Relaxed structures from a DFT study of a Ge vacancy near the interface of SiO2 on relaxed Si0.75Ge0.25(001)

They can include metastable forms and reference structures, such as a clean host or a free molecule. Learned potentials proposed many of the starting structures, and made any amorphous part.

A periodic cell (Ge23H4O72Si112, net moment 2 μB), relaxed in HSE06:
211
Lattice="10.9898 0 0 0 10.9898 0 0.0872 0.6446 30.3031" pbc="T T T"
H 2.752 8.334 0.061
O 10.64 5.269 0.154
O 10.95 0.344 0.366
O 5.335 9.107 0.446
O 3.558 10.931 0.438
Ge 6.638 1.193 0.561
Ge 1.747 7.306 0.569
Si 4.732 4.712 0.748
Si 0.993 1.516 0.849
Si 6.62 6.26 0.786
Si 9.897 10.172 0.839
Si 9.536 4.367 0.925
Si 2.776 0.395 1.839
Si 5.804 8.231 1.756
Si 2.912 5.702 1.922
Si 5.628 2.894 1.964
Si 0.151 8.482 1.973
Si 8.233 0.205 2.08
Si 10.875 2.97 2.203
Si 8.266 5.659 2.318
Si 4.187 1.602 3.312
Si 1.497 4.328 3.297
Si 4.241 7.111 3.263
Si 6.981 9.66 3.303
Si 1.579 9.819 3.275
Si 9.761 7.138 3.393
Si 9.562 1.558 3.495
Si 6.959 4.154 3.491
Ge 5.544 11.082 4.648
Ge 0.1 0.144 4.682
Si 2.845 2.974 4.7
Ge 0.156 5.689 4.747
Ge 5.536 5.652 4.705
Si 2.905 8.454 4.69
Si 8.379 8.449 4.753
Si 8.314 2.914 4.9
Ge 6.913 1.492 6.147
Ge 1.473 1.579 6.09
Si 4.175 4.308 6.145
Si 9.728 4.314 6.139
Ge 6.98 7.046 6.102
Si 4.198 9.761 6.139
Si 9.728 9.784 6.13
Ge 1.587 7.084 6.184
Si 2.841 0.167 7.476
Si 8.364 0.165 7.484
Si 5.532 2.925 7.487
Si 0.097 2.956 7.485
Si 8.343 5.661 7.483
Si 0.089 8.423 7.503
Si 5.595 8.414 7.516
Si 2.982 5.684 7.648
Si 4.152 1.58 8.838
Si 9.703 1.571 8.81
Si 1.468 4.311 8.838
Si 6.973 4.265 8.777
Si 9.65 7.075 8.827
Si 1.492 9.764 8.832
Si 6.966 9.817 8.802
Si 4.443 7.04 9.097
Si 8.316 2.926 10.165
Si 2.81 2.96 10.196
Ge 11.002 5.65 10.183
Si 2.866 8.411 10.241
Si 8.215 8.402 10.157
Ge 0.054 11.133 10.206
Ge 5.538 11.167 10.19
Ge 6.537 6.996 11.242
Si 9.573 9.761 11.525
Ge 1.411 1.625 11.615
Ge 6.929 1.608 11.599
Si 4.11 4.338 11.574
Si 9.588 4.297 11.57
Ge 1.411 7.042 11.589
Si 4.126 9.844 11.604
Si 8.066 5.669 12.743
Si 5.511 3.034 12.922
Si 5.43 8.403 12.906
Si 10.911 8.402 12.862
Si 8.295 11.151 12.935
Si 10.973 2.996 12.982
Si 2.74 5.611 12.981
Si 2.799 11.211 12.96
Si 9.496 6.987 14.146
Si 1.317 9.785 14.12
Si 6.918 9.723 14.212
Si 4.201 1.63 14.276
Si 9.611 1.601 14.291
Si 6.82 4.425 14.31
Si 4.026 7.061 14.288
Si 1.373 4.284 14.406
Si 2.581 8.422 15.539
Si 8.235 3.026 15.577
Si 8.276 8.381 15.586
Ge 5.633 11.166 15.595
Ge 11.022 11.162 15.602
Si 2.769 2.854 15.724
Ge 10.92 5.746 15.703
Ge 5.419 5.823 15.76
Ge 3.699 10.156 16.659
Si 1.971 0.839 16.81
Si 10.056 9.357 16.785
Si 0.787 7.7 16.907
Si 7.07 1.576 16.959
Ge 9.699 4.139 17.118
Si 4.155 4.245 17.053
Si 6.852 7.256 17.103
H 10.735 3.09 17.545
O 8.3 0.987 17.906
O 7.511 6.127 18.062
H 3.912 9.76 18.112
Si 5.418 2.619 18.218
O 3.253 5.068 18.192
O 6.288 8.393 18.156
O 9.657 9.771 18.337
O 1.801 0.697 18.474
O 4.296 1.487 18.615
O 1.016 7.561 18.554
Si 8.687 5.396 18.886
Si 8.792 10.939 19.042
O 0.839 5.091 19.296
Si 2.876 1.501 19.385
O 2.229 2.958 19.399
Si 2.337 4.532 19.416
O 9.707 6.537 19.44
O 6.009 3.126 19.639
Si 0.317 6.582 19.636
Si 6.428 9.053 19.628
O 7.44 10.304 19.661
O 9.691 0.678 20.192
O 8.014 4.692 20.186
O 4.975 9.569 20.152
Si 6.572 4.177 20.705
O 6.964 7.982 20.732
O 5.5 5.377 20.842
O 3.152 1.043 20.896
O 2.928 4.933 20.855
O 3.778 7.377 20.898
O 0.716 6.913 21.163
Si 4.086 5.881 21.415
Si 4.184 8.86 21.382
Si 10.273 11.317 21.668
O 0.872 0.509 21.902
O 2.874 9.664 21.852
O 9.981 9.752 21.893
O 6.75 3.411 22.103
Si 2.449 11.214 22.09
Si 6.732 8.03 22.339
O 5.268 8.694 22.595
Si 0.432 6.652 22.73
O 9.495 1.178 22.792
O 6.853 6.54 22.925
O 4.033 5.833 23.023
O 10.922 5.167 23.137
O 10.135 7.515 23.131
O 7.833 8.921 23.088
Si 9.436 8.941 23.163
O 2.984 0.635 23.558
Si 6.369 3.072 23.629
O 1.756 6.987 23.606
O 5.025 2.205 23.734
Si 9.094 1.852 24.202
O 7.524 2.151 24.243
Si 3.093 6.325 24.246
O 9.918 3.203 24.378
O 6.228 4.47 24.44
Si 10.037 4.79 24.445
Si 7.04 5.87 24.384
O 8.599 5.516 24.544
Si 3.947 1.396 24.616
O 9.822 9.55 24.573
O 2.774 5.048 25.164
O 3.884 7.402 25.155
O 3.064 2.473 25.421
O 9.404 0.933 25.483
O 6.475 6.929 25.481
O 4.645 11.427 25.732
O 10.819 5.19 25.794
Si 10.053 10.498 25.815
O 0.662 10.625 26.01
Si 3.173 3.879 26.188
Si 5.127 7.521 26.195
O 5.23 9.064 26.674
O 4.615 4.093 26.883
Si 4.496 10.464 27.042
O 9.397 9.864 27.153
O 2.913 10.248 27.293
O 2.176 3.87 27.43
Si 10.583 5.121 27.381
Si 1.435 10.844 27.41
O 4.888 6.62 27.516
O 1.357 1.415 27.751
O 9.094 5.639 27.753
O 10.731 3.599 27.96
Si 5.157 5.102 28.022
O 0.682 6.129 28.05
O 6.72 4.725 28.161
Si 1.19 2.923 28.256
O 0.636 10.015 28.543
O 5.064 11.071 28.456
Si 10.07 9.537 28.583
Si 7.969 5.431 28.887
O 10.116 7.983 28.962
Si 0.328 6.971 29.391
O 4.464 4.959 29.479
H 7.443 2.381 29.638
O 7.414 6.809 29.572
O 1.568 2.968 29.817
O 9.272 10.306 29.752
O 8.583 4.478 30.063
Si 5.099 11.201 30.098

A periodic cell (Ge23H4O72Si112), relaxed in HSE06:
211
Lattice="10.9898 0 0 0 10.9898 0 0.0872 0.6446 30.3031" pbc="T T T"
H 2.708 8.344 0.102
O 10.591 5.289 0.185
O 10.913 0.349 0.388
O 3.522 10.934 0.447
O 5.301 9.114 0.474
Ge 6.598 1.196 0.583
Ge 1.703 7.31 0.599
Si 4.685 4.71 0.767
Si 6.572 6.264 0.804
Si 0.959 1.523 0.862
Si 9.859 10.176 0.854
Si 9.495 4.373 0.95
Si 5.764 8.242 1.789
Si 2.741 0.394 1.85
Si 2.867 5.703 1.948
Si 5.577 2.886 1.991
Si 0.1 8.483 1.997
Si 8.191 0.205 2.103
Si 10.838 2.973 2.223
Si 8.204 5.652 2.336
Si 4.144 1.582 3.35
Si 1.452 4.331 3.329
Si 4.207 7.11 3.283
Si 1.54 9.822 3.286
Si 9.677 7.146 3.402
Si 6.929 9.691 3.357
Si 9.52 1.563 3.514
Si 6.902 4.15 3.515
Ge 0.059 0.146 4.693
Si 2.814 2.968 4.723
Ge 0.061 5.695 4.74
Ge 5.493 5.652 4.735
Si 2.877 8.465 4.696
Ge 5.5 0.112 4.761
Si 8.314 8.455 4.79
Si 8.259 2.913 4.922
Ge 1.444 1.566 6.1
Ge 1.489 7.108 6.117
Si 9.668 9.808 6.143
Si 4.132 4.311 6.175
Si 9.663 4.308 6.161
Ge 6.925 7.039 6.154
Si 4.171 9.694 6.224
Ge 6.863 1.581 6.271
Si 2.842 0.184 7.49
Si 11.003 2.909 7.471
Si 2.771 5.643 7.54
Si 8.341 5.704 7.53
Si 0.082 8.473 7.48
Si 8.279 11.128 7.528
Si 5.532 3.102 7.662
Si 5.487 8.249 7.662
Si 9.635 1.562 8.823
Si 1.369 4.256 8.807
Si 9.703 7.11 8.814
Si 6.905 9.734 8.838
Si 1.475 9.796 8.828
Si 4.15 1.612 8.855
Si 6.988 4.545 9.069
Si 4.116 6.75 9.139
Si 2.782 2.988 10.174
Si 8.337 2.972 10.218
Ge 11.002 5.649 10.188
Si 2.793 8.388 10.23
Si 8.298 8.416 10.166
Ge 0.056 11.169 10.207
Ge 5.537 11.17 10.187
Si 4.1 4.615 11.242
Ge 6.919 6.756 11.223
Si 9.606 9.8 11.537
Ge 1.477 1.594 11.61
Ge 6.918 1.638 11.589
Si 9.696 4.249 11.627
Ge 1.367 7.065 11.615
Si 4.185 9.747 11.553
Si 5.495 3.212 12.734
Si 5.533 8.248 12.77
Si 2.759 5.623 12.915
Si 8.291 5.648 12.868
Si 10.924 8.441 12.895
Si 2.886 11.164 12.917
Si 8.304 11.175 12.923
Si 0.076 2.942 13.007
Si 4.255 1.71 14.135
Si 6.963 9.66 14.131
Si 1.378 9.799 14.113
Si 4.081 7.037 14.229
Si 9.624 7 14.243
Si 9.645 1.591 14.295
Si 6.857 4.426 14.269
Si 1.452 4.276 14.39
Ge 5.683 11.198 15.449
Si 2.655 8.425 15.506
Si 8.259 3.024 15.555
Si 8.318 8.389 15.6
Ge 0.078 11.156 15.599
Si 2.847 2.843 15.679
Ge 0.052 5.735 15.748
Ge 5.467 5.819 15.728
Ge 3.776 10.192 16.571
Si 2.031 0.841 16.773
Si 10.116 9.349 16.795
Si 7.109 1.55 16.913
Si 0.878 7.703 16.922
Si 4.217 4.234 17.022
Ge 9.73 4.14 17.105
Si 6.882 7.252 17.093
H 10.728 3.057 17.544
O 8.327 0.942 17.864
H 4.06 9.826 18.019
O 7.542 6.125 18.054
O 6.299 8.376 18.149
Si 5.475 2.612 18.193
O 3.296 5.045 18.156
O 9.717 9.763 18.347
O 1.872 0.682 18.436
O 4.352 1.499 18.625
O 1.09 7.581 18.574
Si 8.723 5.403 18.88
Si 8.819 10.922 19.027
O 0.879 5.096 19.257
Si 2.917 1.5 19.366
O 2.248 2.948 19.364
Si 2.372 4.522 19.379
O 9.755 6.55 19.405
O 6.099 3.141 19.591
Si 0.363 6.583 19.623
Si 6.443 9.042 19.616
O 7.466 10.284 19.64
O 4.988 9.563 20.134
O 9.695 0.681 20.183
O 8.056 4.726 20.2
Si 6.61 4.187 20.69
O 6.973 7.977 20.73
O 2.959 4.921 20.819
O 5.522 5.372 20.828
O 3.172 1.048 20.884
O 3.795 7.372 20.894
O 0.738 6.882 21.162
Si 4.104 5.873 21.401
Si 4.195 8.861 21.367
Si 10.286 11.329 21.66
O 2.884 9.667 21.831
O 0.886 0.517 21.881
O 9.992 9.766 21.9
O 6.751 3.41 22.089
Si 2.462 11.218 22.074
Si 6.737 8.035 22.336
O 5.276 8.707 22.584
Si 0.438 6.643 22.728
O 9.517 1.2 22.783
O 6.844 6.549 22.932
O 4.03 5.815 23.009
O 10.142 7.515 23.108
O 7.842 8.925 23.081
O 10.924 5.165 23.155
Si 9.445 8.942 23.16
O 2.991 0.633 23.547
Si 6.37 3.073 23.617
O 1.761 6.982 23.604
O 5.028 2.204 23.739
Si 9.098 1.856 24.196
O 7.528 2.152 24.224
Si 3.096 6.314 24.237
O 9.916 3.207 24.402
O 6.229 4.468 24.433
Si 7.035 5.873 24.388
Si 10.033 4.796 24.46
O 8.595 5.524 24.544
Si 3.946 1.393 24.615
O 9.825 9.529 24.581
O 3.89 7.39 25.144
O 2.771 5.041 25.16
O 3.057 2.467 25.42
O 9.394 0.922 25.469
O 6.471 6.923 25.495
O 4.632 11.422 25.739
O 10.8 5.204 25.816
Si 10.043 10.492 25.815
O 0.65 10.624 26.019
Si 3.156 3.872 26.19
Si 5.118 7.515 26.199
O 5.211 9.058 26.68
O 4.591 4.087 26.9
Si 4.479 10.46 27.05
O 9.381 9.872 27.158
O 2.896 10.248 27.303
O 2.147 3.865 27.425
Si 10.555 5.122 27.401
Si 1.418 10.843 27.421
O 4.867 6.615 27.52
O 1.338 1.413 27.765
O 9.064 5.638 27.775
O 10.703 3.596 27.969
Si 5.128 5.1 28.037
O 0.653 6.122 28.084
O 6.69 4.721 28.184
Si 1.164 2.923 28.262
O 5.042 11.063 28.469
Si 10.047 9.545 28.592
O 0.615 10.018 28.555
Si 7.937 5.431 28.908
O 10.087 7.99 28.968
Si 0.29 6.976 29.415
O 4.429 4.964 29.493
O 7.374 6.807 29.593
H 7.408 2.389 29.665
O 1.534 2.972 29.827
O 9.246 10.313 29.76
O 8.552 4.478 30.084
Si 5.066 11.203 30.112

A periodic cell (Ge23H4O72Si112, charge -1, net moment 1 μB), relaxed in HSE06:
211
Lattice="10.9898 0 0 0 10.9898 0 0.0872 0.6446 30.3031" pbc="T T T"
H 2.729 8.309 0.085
O 10.604 5.257 0.158
O 10.94 0.317 0.375
O 3.54 10.899 0.447
O 5.324 9.077 0.453
Ge 6.623 1.165 0.583
Ge 1.729 7.28 0.602
Si 4.718 4.683 0.765
Si 6.604 6.232 0.805
Si 0.984 1.489 0.863
Si 9.517 4.342 0.941
Si 9.888 10.148 0.86
Si 5.787 8.203 1.773
Si 2.762 0.36 1.857
Si 2.899 5.671 1.944
Si 5.602 2.857 1.988
Si 0.131 8.456 2.004
Si 8.218 0.174 2.102
Si 10.862 2.944 2.212
Si 8.245 5.626 2.337
Si 4.173 1.548 3.343
Si 1.483 4.295 3.317
Si 4.229 7.083 3.285
Si 6.967 9.626 3.326
Si 1.57 9.788 3.302
Si 9.735 7.105 3.419
Si 9.549 1.535 3.51
Si 6.932 4.125 3.51
Ge 0.083 0.116 4.699
Si 2.833 2.934 4.716
Ge 5.519 5.623 4.734
Si 2.898 8.423 4.721
Ge 5.523 11.016 4.699
Ge 0.139 5.661 4.764
Si 8.352 8.413 4.787
Si 8.29 2.885 4.912
Ge 1.466 1.537 6.108
Si 9.704 4.286 6.149
Si 9.714 9.756 6.149
Ge 6.896 1.459 6.165
Si 4.144 4.28 6.165
Ge 1.578 7.044 6.201
Ge 6.944 7.023 6.153
Si 4.211 9.661 6.223
Si 0.061 2.91 7.479
Si 5.52 2.904 7.498
Si 8.341 5.649 7.502
Si 0.093 8.402 7.512
Si 2.848 11.115 7.489
Si 8.33 11.108 7.503
Si 2.949 5.647 7.676
Si 5.53 8.247 7.679
Si 9.692 1.526 8.815
Si 4.134 1.565 8.848
Si 6.975 4.241 8.782
Si 1.422 4.267 8.817
Si 9.65 7.076 8.845
Si 6.939 9.757 8.821
Si 1.525 9.711 8.851
Si 4.432 6.698 9.376
Si 8.332 2.916 10.166
Si 2.794 2.971 10.19
Ge 11.008 5.646 10.182
Si 8.269 8.44 10.199
Ge 0.097 11.128 10.204
Ge 5.537 11.157 10.187
Si 2.894 8.336 10.267
Ge 6.63 7.019 11.238
Si 4.118 4.594 11.25
Si 9.6 9.817 11.533
Ge 1.429 1.633 11.608
Ge 6.902 1.644 11.585
Si 9.593 4.308 11.575
Ge 1.374 7.065 11.613
Si 4.144 9.818 11.603
Si 5.466 3.205 12.746
Si 8.117 5.729 12.75
Si 2.765 5.626 12.914
Si 5.498 8.42 12.9
Si 10.908 8.446 12.881
Si 2.826 11.225 12.94
Si 8.293 11.201 12.924
Si 10.992 3.013 12.973
Si 1.342 9.813 14.119
Si 4.222 1.74 14.165
Si 6.816 4.463 14.248
Si 9.527 7.018 14.17
Si 4.045 7.082 14.243
Si 6.936 9.77 14.212
Si 9.618 1.634 14.283
Si 1.407 4.32 14.371
Si 8.229 3.07 15.541
Si 2.618 8.448 15.525
Ge 5.651 11.274 15.519
Si 8.291 8.419 15.594
Ge 11.031 11.189 15.591
Si 2.789 2.885 15.681
Ge 5.431 5.85 15.726
Ge 10.972 5.784 15.697
Ge 3.738 10.22 16.591
Si 1.991 0.872 16.773
Si 10.082 9.381 16.786
Si 7.084 1.626 16.941
Si 0.829 7.732 16.91
Si 4.169 4.271 17.02
Ge 9.704 4.184 17.079
Si 6.856 7.279 17.086
H 10.709 3.112 17.528
O 8.299 1.009 17.898
H 3.989 9.852 18.047
O 7.511 6.163 18.068
O 6.277 8.41 18.148
Si 5.431 2.658 18.198
O 3.264 5.078 18.177
O 9.68 9.802 18.34
O 1.827 0.717 18.442
O 4.318 1.522 18.61
O 1.038 7.588 18.567
Si 8.695 5.42 18.867
Si 8.794 10.961 19.029
O 0.851 5.108 19.29
Si 2.891 1.52 19.361
O 2.231 2.971 19.398
Si 2.349 4.545 19.398
O 9.719 6.556 19.436
O 6.002 3.17 19.629
Si 0.329 6.599 19.629
Si 6.428 9.07 19.613
O 7.446 10.315 19.651
O 4.977 9.586 20.149
O 9.681 0.696 20.197
O 8.025 4.718 20.178
Si 6.583 4.205 20.695
O 6.961 7.999 20.726
O 2.944 4.943 20.839
O 3.16 1.052 20.876
O 5.516 5.407 20.86
O 3.776 7.393 20.902
O 0.719 6.913 21.166
Si 4.089 5.896 21.413
Si 4.186 8.877 21.376
Si 10.28 11.335 21.663
O 2.875 9.679 21.848
O 0.878 0.536 21.892
O 10.004 9.769 21.904
O 6.757 3.425 22.092
Si 2.456 11.233 22.073
Si 6.734 8.05 22.33
O 5.269 8.71 22.592
Si 0.427 6.658 22.729
O 9.506 1.191 22.796
O 6.863 6.566 22.931
O 4.021 5.84 23.023
O 10.919 5.175 23.149
O 10.127 7.522 23.124
O 7.835 8.949 23.07
Si 9.438 8.953 23.16
O 2.992 0.651 23.545
Si 6.374 3.085 23.616
O 1.747 6.994 23.616
O 5.037 2.209 23.735
Si 9.099 1.86 24.205
O 7.531 2.171 24.237
Si 3.084 6.328 24.249
O 9.927 3.207 24.396
O 6.225 4.483 24.427
Si 7.04 5.882 24.384
Si 10.038 4.796 24.458
O 8.597 5.518 24.55
Si 3.952 1.402 24.612
O 9.806 9.541 24.583
O 2.762 5.051 25.168
O 3.881 7.398 25.162
O 3.067 2.48 25.414
O 9.393 0.93 25.483
O 6.473 6.932 25.486
O 4.64 11.43 25.735
O 10.813 5.197 25.809
Si 10.042 10.496 25.82
O 0.651 10.621 26.008
Si 3.168 3.881 26.191
Si 5.123 7.519 26.202
O 5.227 9.064 26.671
O 4.611 4.101 26.88
Si 4.489 10.462 27.046
O 9.39 9.868 27.162
O 2.906 10.237 27.278
O 2.176 3.858 27.437
Si 10.578 5.111 27.397
Si 1.429 10.835 27.407
O 4.888 6.619 27.524
O 1.359 1.406 27.742
O 9.088 5.621 27.768
O 10.73 3.583 27.96
Si 5.152 5.098 28.031
O 0.68 6.11 28.071
O 6.714 4.714 28.16
Si 1.189 2.909 28.264
O 0.633 10.009 28.541
O 5.048 11.056 28.465
Si 10.067 9.528 28.591
Si 7.961 5.411 28.903
O 10.117 7.971 28.949
Si 0.317 6.957 29.411
O 4.458 4.946 29.483
O 7.402 6.786 29.587
H 7.422 2.351 29.654
O 1.56 2.939 29.824
O 9.27 10.285 29.764
O 8.569 4.449 30.072
Si 5.085 11.176 30.115

A periodic cell (Ge23H4O72Si112, charge -1, net moment 1 μB), relaxed in HSE06:
211
Lattice="10.9898 0 0 0 10.9898 0 0.0872 0.6446 30.3031" pbc="T T T"
H 2.741 8.31 0.073
O 10.614 5.254 0.155
O 10.947 0.322 0.38
O 5.336 9.075 0.447
O 3.545 10.892 0.444
Ge 6.628 1.17 0.577
Ge 1.742 7.284 0.598
Si 4.729 4.69 0.773
Si 6.622 6.237 0.82
Si 0.997 1.488 0.87
Si 9.527 4.344 0.945
Si 9.898 10.149 0.866
Si 5.794 8.208 1.776
Si 2.774 0.351 1.859
Si 2.908 5.68 1.947
Si 5.612 2.861 1.99
Si 0.149 8.457 2.007
Si 8.223 0.181 2.095
Si 10.874 2.95 2.213
Si 8.27 5.63 2.352
Si 4.179 1.549 3.337
Si 1.484 4.312 3.32
Si 4.238 7.087 3.291
Si 6.969 9.637 3.32
Si 1.587 9.779 3.315
Si 9.767 7.113 3.438
Si 9.559 1.536 3.501
Si 6.941 4.131 3.513
Ge 0.091 0.114 4.692
Si 2.825 2.935 4.695
Ge 5.525 5.627 4.741
Si 2.919 8.42 4.746
Ge 5.517 11.014 4.698
Ge 0.182 5.681 4.81
Si 8.36 8.426 4.771
Si 8.305 2.885 4.904
Ge 6.915 1.439 6.14
Ge 1.464 1.546 6.096
Si 4.138 4.26 6.148
Si 9.711 4.293 6.144
Ge 6.941 7.06 6.141
Si 9.725 9.753 6.142
Si 4.236 9.651 6.246
Ge 1.665 7.033 6.288
Si 5.524 2.874 7.442
Si 0.061 2.917 7.475
Si 8.32 5.651 7.466
Si 0.095 8.399 7.513
Si 2.839 11.122 7.47
Si 8.344 11.113 7.496
Si 5.516 8.222 7.725
Si 3.072 5.596 7.787
Si 6.788 4.383 8.745
Si 4.136 1.564 8.823
Si 9.605 1.62 8.801
Si 1.435 4.257 8.812
Si 9.635 7.063 8.824
Si 1.432 9.81 8.837
Si 6.933 9.762 8.784
Si 5.088 5.931 9.566
Si 8.212 3.026 10.137
Ge 10.986 0.216 10.192
Si 2.783 2.937 10.184
Ge 11.001 5.637 10.16
Si 8.247 8.432 10.165
Si 2.792 8.477 10.22
Ge 5.542 11.162 10.162
Si 4.137 4.469 11.347
Ge 6.659 7.028 11.314
Si 9.584 9.797 11.524
Ge 1.411 1.617 11.611
Ge 6.904 1.636 11.572
Si 9.577 4.311 11.557
Ge 1.4 7.056 11.554
Si 4.139 9.83 11.569
Si 5.484 3.129 12.815
Si 8.132 5.711 12.783
Si 2.771 5.631 12.901
Si 5.464 8.425 12.896
Si 10.924 8.43 12.854
Si 2.82 11.212 12.938
Si 8.29 11.191 12.915
Si 10.976 3.008 12.96
Si 1.342 9.796 14.109
Si 4.21 1.702 14.205
Si 9.537 7.021 14.171
Si 6.924 9.765 14.204
Si 9.617 1.621 14.277
Si 6.823 4.443 14.274
Si 4.038 7.075 14.251
Si 1.401 4.317 14.352
Si 2.607 8.437 15.53
Ge 5.643 11.242 15.547
Si 8.236 3.049 15.554
Si 8.286 8.417 15.585
Ge 11.032 11.175 15.581
Si 2.774 2.88 15.685
Ge 5.428 5.84 15.731
Ge 10.973 5.775 15.694
Ge 3.723 10.2 16.613
Si 1.981 0.864 16.777
Si 10.076 9.375 16.783
Si 7.081 1.61 16.95
Si 0.82 7.723 16.913
Si 4.16 4.264 17.023
Ge 9.714 4.17 17.082
Si 6.857 7.274 17.083
H 10.727 3.107 17.531
O 8.297 1.004 17.91
O 7.52 6.155 18.055
O 6.283 8.402 18.15
H 3.955 9.822 18.069
Si 5.423 2.647 18.197
O 3.263 5.075 18.182
O 9.68 9.797 18.338
O 1.815 0.715 18.447
O 4.309 1.509 18.603
O 1.032 7.581 18.568
Si 8.697 5.41 18.863
Si 8.797 10.952 19.036
O 0.851 5.102 19.293
Si 2.886 1.512 19.363
O 2.234 2.966 19.402
Si 2.349 4.54 19.404
O 9.717 6.545 19.44
O 5.988 3.163 19.629
Si 0.327 6.591 19.634
Si 6.432 9.06 19.617
O 7.451 10.304 19.658
O 9.687 0.686 20.201
O 8.019 4.704 20.166
O 4.982 9.578 20.151
Si 6.577 4.198 20.692
O 6.966 7.988 20.727
O 2.943 4.939 20.844
O 3.163 1.044 20.875
O 5.515 5.403 20.858
O 3.776 7.388 20.903
O 0.718 6.906 21.17
Si 4.09 5.892 21.415
Si 4.19 8.87 21.38
Si 10.285 11.328 21.668
O 0.884 0.529 21.893
O 2.882 9.675 21.854
O 10.01 9.762 21.91
O 6.756 3.42 22.088
Si 2.461 11.229 22.078
Si 6.74 8.04 22.332
O 5.274 8.701 22.593
Si 0.43 6.65 22.734
O 9.512 1.188 22.798
O 6.872 6.557 22.931
O 4.026 5.837 23.025
O 10.129 7.514 23.128
O 7.839 8.942 23.071
O 10.921 5.167 23.153
Si 9.442 8.946 23.166
O 2.995 0.65 23.548
Si 6.376 3.082 23.614
O 1.751 6.988 23.617
O 5.038 2.207 23.731
Si 9.1 1.854 24.207
O 7.534 2.166 24.232
Si 3.09 6.324 24.253
O 9.929 3.2 24.403
O 6.228 4.478 24.426
Si 7.045 5.876 24.386
Si 10.042 4.789 24.465
Si 3.958 1.401 24.615
O 8.601 5.511 24.555
O 9.811 9.533 24.589
O 2.771 5.048 25.172
O 3.886 7.398 25.161
O 3.077 2.479 25.419
O 9.389 0.922 25.484
O 6.476 6.929 25.485
O 4.649 11.428 25.732
O 10.819 5.191 25.814
Si 10.044 10.491 25.825
O 0.653 10.624 26.008
Si 3.178 3.88 26.198
Si 5.128 7.518 26.202
O 5.234 9.064 26.667
O 4.62 4.102 26.887
Si 4.496 10.462 27.044
O 9.396 9.865 27.168
O 2.911 10.237 27.271
O 2.185 3.857 27.442
Si 10.587 5.11 27.404
Si 1.436 10.836 27.406
O 4.892 6.621 27.524
O 1.367 1.407 27.742
O 9.097 5.622 27.775
O 10.74 3.583 27.969
Si 5.161 5.103 28.037
O 0.691 6.111 28.07
O 6.723 4.722 28.163
Si 1.199 2.908 28.27
O 0.641 10.009 28.54
O 5.053 11.056 28.462
Si 10.077 9.527 28.596
Si 7.97 5.415 28.911
O 10.127 7.97 28.95
Si 0.329 6.956 29.412
O 4.469 4.955 29.49
H 7.422 2.355 29.644
O 7.413 6.79 29.598
O 1.576 2.934 29.829
O 9.281 10.283 29.77
O 8.574 4.452 30.079
Si 5.093 11.175 30.114
